Relaxed structures: amorphous Co55B29P16

A learned potential made each cell by melting and quenching, and DFT then relaxed it at 0 K.

A cell of the glass, with its volume free (29 B, 55 Co and 16 P atoms), relaxed in r2SCAN:
100
Lattice="9.8024 0 0 0 9.8024 0 0 0 9.8024" pbc="T T T"
Co 3.497 8.989 0.041
Co 9.312 0.469 0.256
Co 5.871 2.585 0.369
P 7.872 3.376 0.537
B 1.629 9.636 0.465
P 5.033 0.665 0.602
Co 8.071 6.966 0.645
Co 1.592 6.012 0.711
B 7.559 1.403 0.81
Co 2.589 3.662 0.767
Co 6.534 5.029 0.84
B 0.959 1.839 1.217
Co 2.875 1.244 1.251
P 4.633 4.241 1.334
B 1.932 8.04 1.319
B 8.895 8.627 1.331
P 3.962 7.384 1.467
Co 9.147 4.889 1.652
B 8.226 0.251 1.995
Co 9.009 2.179 2.132
Co 0.943 0.041 2.286
Co 0.243 7.358 2.275
Co 4.425 9.363 2.336
Co 6.438 0.969 2.389
P 1.343 4.747 2.483
Co 3.333 5.594 2.479
P 7.3 6.103 2.547
Co 7.294 8.312 2.704
Co 4.095 2.749 2.817
Co 1.555 2.503 3.008
P 2.859 0.555 3.335
Co 2.514 7.969 3.273
Co 5.54 4.798 3.358
Co 5.011 7.284 3.465
Co 7.905 4.225 3.576
P 6.22 2.715 3.702
B 9.634 3.25 3.73
B 5.79 9.187 3.665
B 0.065 1.381 3.923
Co 9.047 9.426 3.882
Co 9.729 5.774 4.101
B 0.622 7.932 4.151
Co 4.785 1.019 4.421
B 2.949 2.374 4.522
Co 2.223 4.43 4.465
P 3.555 6.148 4.575
Co 6.976 6.477 4.683
Co 8.166 2.136 4.802
Co 1.448 9.764 4.886
P 7.402 8.636 4.96
B 9.127 4.001 5.229
Co 4.589 3.318 5.315
Co 0.856 2.584 5.399
B 5.255 5.42 5.415
B 9.364 0.728 5.62
B 6.277 2.029 5.585
Co 1.825 7.056 5.57
Co 5.401 8.764 5.601
Co 9.167 7.7 5.715
Co 6.942 4.099 5.803
P 3.196 8.773 5.911
B 2.674 3.278 6.039
P 8.445 5.721 6.113
B 1.313 4.477 6.313
B 5.18 0.752 6.434
Co 3.144 1.259 6.377
Co 7.235 0.539 6.557
Co 3.398 5.116 6.642
B 0.973 1.085 6.713
B 7.702 2.505 6.767
B 5.293 4.383 6.967
Co 6.227 6.148 7.086
Co 9.271 3.927 7.24
B 3.839 3.188 7.368
P 0.731 7.833 7.364
Co 5.731 2.417 7.48
P 4.975 7.845 7.466
Co 9.36 9.661 7.495
Co 1.716 2.937 7.735
Co 1.252 5.75 7.834
Co 2.869 7.702 7.875
B 3.617 9.673 7.864
Co 8.596 6.652 8.072
B 0.219 1.681 8.294
Co 7.125 4.243 8.334
Co 1.779 0.242 8.354
Co 5.597 9.68 8.39
B 7.58 9.65 8.473
Co 8.014 1.851 8.592
Co 3.753 1.751 8.807
Co 4.663 4.341 8.861
P 3.073 5.728 8.978
B 6.829 6.169 9.048
B 6.925 8.01 8.995
Co 5.006 6.891 9.341
B 8.539 8.51 9.291
P 9.644 5.339 9.396
B 1.789 1.94 9.475
Co 0.645 8.053 9.535
Co 0.113 3.109 9.686

A cell of the glass, with its volume free (29 B, 55 Co and 16 P atoms), relaxed in r2SCAN:
100
Lattice="9.782 0 0 0 9.782 0 0 0 9.782" pbc="T T T"
Co 4.651 7.126 0.158
B 5.716 1.795 0.299
P 2.446 6.762 0.322
P 2.017 1.228 0.404
B 6.332 8.321 0.38
Co 7.425 2.883 0.745
Co 0.721 5.562 0.869
Co 5.572 4.845 1
P 8.456 0.152 1.139
P 9.626 3.483 1.09
Co 0.603 8.234 1.098
B 4.71 8.868 1.15
P 3.553 3.721 1.2
B 6.342 6.707 1.278
Co 6.259 0.298 1.457
Co 8.043 5.289 1.452
Co 3.466 0.571 1.834
Co 7.809 7.951 1.851
Co 3.162 7.974 2.01
Co 0.485 1.058 2.139
Co 5.192 2.509 2.062
Co 3.066 5.567 2.112
B 4.774 6.72 2.2
Co 1.652 3.477 2.343
P 9.501 6.638 2.443
B 1.782 9.303 2.438
B 6.75 3.982 2.543
B 1.269 5.335 2.935
Co 8.772 3.193 3.009
B 5.715 0.915 3.247
Co 6.372 6.024 3.171
Co 5.597 8.659 3.228
B 6.808 2.381 3.287
Co 7.823 0.598 3.416
P 3.281 2.246 3.414
B 8.167 5.062 3.504
Co 0.024 8.783 3.58
B 0.851 2.389 3.785
P 7.533 8.039 4.018
Co 1.975 0.599 4.149
B 9.65 0.969 4.08
Co 4.139 6.815 4.064
P 2.252 8.036 4.054
Co 4.032 4.302 4.163
B 2.452 5.681 4.201
Co 0.593 6.564 4.414
Co 0.985 4.158 4.627
Co 6.914 3.966 4.669
Co 5.096 2.172 4.782
B 7.156 1.933 4.965
P 5.035 9.75 4.972
Co 7.789 6.191 5.172
P 5.565 5.736 5.337
B 8.478 0.873 5.471
B 0.388 9.708 5.585
Co 0.452 1.997 5.719
Co 2.799 2.6 5.693
B 2.696 4.658 5.667
Co 6.051 7.974 5.69
P 9.079 4.645 5.947
Co 8.579 8.437 5.865
B 1.956 0.756 6.126
Co 2.536 6.723 6.069
B 6.182 2.877 6.294
Co 6.404 0.797 6.517
P 0.538 7.307 6.498
Co 8.147 2.791 6.574
Co 3.839 0.368 6.65
Co 4.56 4.037 6.706
Co 1.19 3.976 7.086
Co 6.879 4.854 7.126
Co 1.69 8.949 7.179
B 2.959 5.214 7.304
B 7.1 7.269 7.257
Co 9.145 0.5 7.43
Co 4.845 6.387 7.356
B 7.482 9.098 7.389
Co 8.79 6.292 7.493
P 3.655 8.154 7.54
B 9.775 2.516 7.804
B 3.011 3.297 7.825
Co 1.814 1.647 7.9
Co 5.739 8.621 8.228
P 5.118 0.947 8.287
Co 6.189 2.867 8.29
Co 1.338 6.048 8.304
B 8.133 2.325 8.485
B 5.488 4.895 8.614
Co 9.044 4.225 8.858
P 0.61 9.309 8.954
Co 7.192 0.702 9.069
Co 3.592 4.915 9.116
Co 6.889 6.37 9.145
Co 8.345 8.329 9.088
B 7.038 4.409 9.309
Co 3.837 2.232 9.414
B 9.13 6.406 9.426
Co 2.773 8.871 9.493
Co 9.611 1.577 9.619
Co 1.673 3.379 9.582

A cell of the glass, with its volume free (29 B, 55 Co and 16 P atoms), relaxed in r2SCAN:
100
Lattice="9.7753 0 0 0 9.7753 0 0 0 9.7753" pbc="T T T"
Co 9.501 3.388 0.004
Co 1.77 5.28 0.134
B 5.373 9.743 0.137
Co 4.562 7.779 0.227
B 0.414 9.287 0.521
Co 0.397 7.283 0.617
P 7.464 4.342 0.749
Co 8.533 0.694 0.805
Co 5.191 1.855 0.928
B 8.613 8.449 0.913
B 2.379 7.095 1.049
Co 2.305 9.075 1.044
Co 7.823 6.517 1.116
Co 3.742 3.876 1.22
B 3.519 5.82 1.183
P 3.062 1.455 1.366
Co 5.523 5.549 1.367
B 6.624 0.551 1.47
Co 9.578 4.97 1.915
Co 7.405 2.502 1.96
Co 1.439 2.945 1.994
Co 5.028 9.339 2.086
B 0.324 6.754 2.528
Co 7.399 8.732 2.53
Co 0.151 8.962 2.479
P 9.628 1.551 2.553
Co 3.718 7.279 2.557
P 5.391 3.352 2.711
Co 2.005 5.418 2.718
P 5.923 7.235 2.696
B 2.066 8.465 2.925
Co 2.032 0.744 3.12
P 8.114 4.155 3.277
P 4.081 0.73 3.735
Co 6.352 5.191 3.697
Co 8.463 6.47 3.739
B 8.269 2.276 3.849
P 2.309 3.273 4
Co 4.021 4.577 4.028
Co 0.17 3.476 4.319
Co 0.934 7.297 4.327
P 8.853 8.616 4.321
P 2.971 6.491 4.496
B 6.983 7.838 4.458
Co 3.129 8.731 4.653
Co 5.698 9.549 4.744
Co 9.687 0.94 4.788
Co 4.917 2.425 4.809
Co 5.063 7.082 4.775
P 7.012 1.535 5.104
Co 2.379 1.506 5.377
P 9.491 5.417 5.387
Co 7.612 3.757 5.499
B 5.743 4.499 5.457
Co 1.854 4.958 5.531
P 1.244 9.112 5.652
Co 7.062 6.227 5.834
B 0.547 2.448 6.052
B 6.338 8.145 6.11
Co 7.845 9.464 6.052
B 4.561 8.467 6.256
B 5.213 5.813 6.506
Co 9.337 7.375 6.544
Co 4.128 4.172 6.584
Co 3.511 6.728 6.675
Co 8.372 1.864 6.874
P 3.84 1.699 6.956
Co 5.966 2.37 6.976
B 8.219 5.206 6.985
Co 2.929 9.35 7.075
Co 0.758 0.813 7.275
Co 2.003 3.063 7.339
B 1.021 8.416 7.515
B 7.441 8.345 7.623
Co 5.665 9.612 7.594
B 8.251 3.65 7.701
Co 6.388 4.642 7.745
P 2.403 5.229 7.729
B 0.081 2.79 7.806
Co 0.216 4.952 7.811
Co 5.758 7.174 7.831
B 4.127 8.205 8.092
B 7.523 0.523 8.232
B 0.424 6.91 8.361
Co 8.093 6.553 8.47
Co 9.151 9.031 8.59
Co 4.232 2.99 8.698
B 5.594 1.421 8.782
B 9 1.455 8.761
Co 2.346 7.535 8.783
B 1.674 9.457 8.788
Co 4.299 5.516 8.948
Co 3.643 0.563 9.132
Co 7.185 2.643 9.142
P 2.183 3.195 9.565
B 6.266 6.572 9.61
Co 6.934 8.6 9.611
Co 1.118 1.323 9.701
B 5.56 4.033 9.712
B 9.454 5.554 9.685

A cell of the glass, with its volume free (29 B, 55 Co and 16 P atoms), relaxed in r2SCAN:
100
Lattice="9.7427 0 0 0 9.7427 0 0 0 9.7427" pbc="T T T"
Co 5.518 3.17 0.057
Co 5.796 6.506 0.084
Co 8.988 9.028 0.096
B 9.66 2.72 0.188
Co 8.66 6.418 0.308
Co 4.944 9.199 0.418
B 5.701 1.307 0.724
Co 7.687 1.512 0.71
B 2.73 0.085 0.844
Co 2.006 3.263 0.841
P 0.539 4.939 0.867
P 6.941 8.1 0.897
Co 0.76 1.023 1.036
P 0.693 7.754 1.227
B 4.207 6.29 1.344
Co 8.376 3.81 1.375
Co 2.929 7.847 1.413
Co 3.906 1.585 1.627
B 6.468 2.646 1.848
P 3.97 3.816 1.775
Co 6.055 4.691 1.919
B 0.34 2.755 1.967
Co 2.361 5.481 2.017
P 8.644 0.355 2.219
Co 8.545 7.903 2.346
B 4.125 9.248 2.278
B 1.888 1.979 2.427
Co 5.353 7.579 2.362
Co 6.093 0.33 2.503
Co 2.394 0.149 3.03
Co 9.468 5.465 3.034
B 7.619 4.349 3.195
B 9.139 3.448 3.255
Co 1.182 7.538 3.297
Co 7.632 2.192 3.391
Co 5.226 2.64 3.403
B 4.285 0.91 3.493
Co 0.241 1.386 3.561
Co 1.369 3.505 3.6
P 5.219 5.811 3.612
B 3.121 2.235 3.706
Co 3.651 4.345 3.935
Co 7.336 6.231 4.006
P 1.688 5.532 4.178
Co 3.407 6.826 4.244
B 9.164 7.449 4.239
P 6.519 8.317 4.238
B 0.644 9.207 4.162
Co 4.45 8.938 4.3
Co 8.283 9.473 4.31
B 2.317 8.626 4.613
P 6.343 1.772 5.065
Co 8.417 4.131 5.06
Co 5.895 4.343 5.142
B 9.113 5.991 5.346
Co 4.051 1.334 5.458
P 0.551 2.517 5.485
Co 1.578 0.537 5.583
B 4.185 5.381 5.625
Co 5.583 6.891 5.645
Co 1.316 7.063 5.745
P 3.907 3.469 5.98
Co 0.844 4.639 6.037
B 7.192 5.64 6.035
Co 8.11 7.614 6.104
Co 6.253 9.643 6.093
P 9.354 9.596 6.146
Co 8.221 1.746 6.329
B 3.489 6.765 6.262
Co 3.18 8.712 6.423
B 7.305 3.825 6.7
Co 2.225 2.558 7.012
Co 5.705 2.648 6.962
B 9.205 3.425 7.001
Co 3.026 5.046 7.362
B 6.638 6.797 7.417
B 2.293 0.584 7.495
Co 8.547 5.415 7.483
B 1.104 5.925 7.483
B 2.381 7.184 7.586
Co 0.823 8.67 7.678
P 4.805 9.376 7.724
Co 5.9 4.958 7.793
Co 4.628 7.173 7.855
B 4.254 3.405 8.177
P 8.804 7.523 8.191
P 8.004 0.718 8.34
Co 0.279 1.501 8.309
Co 6.849 8.49 8.439
Co 0.75 4.103 8.519
Co 6.003 1.134 8.581
Co 8.007 3.115 8.561
B 2.61 3.407 8.74
Co 2.998 8.75 8.839
Co 3.52 1.535 8.968
B 1.558 0.254 9.164
Co 1.562 6.493 9.375
B 3.579 6.926 9.514
P 7.127 4.841 9.609
Co 3.749 4.907 9.653
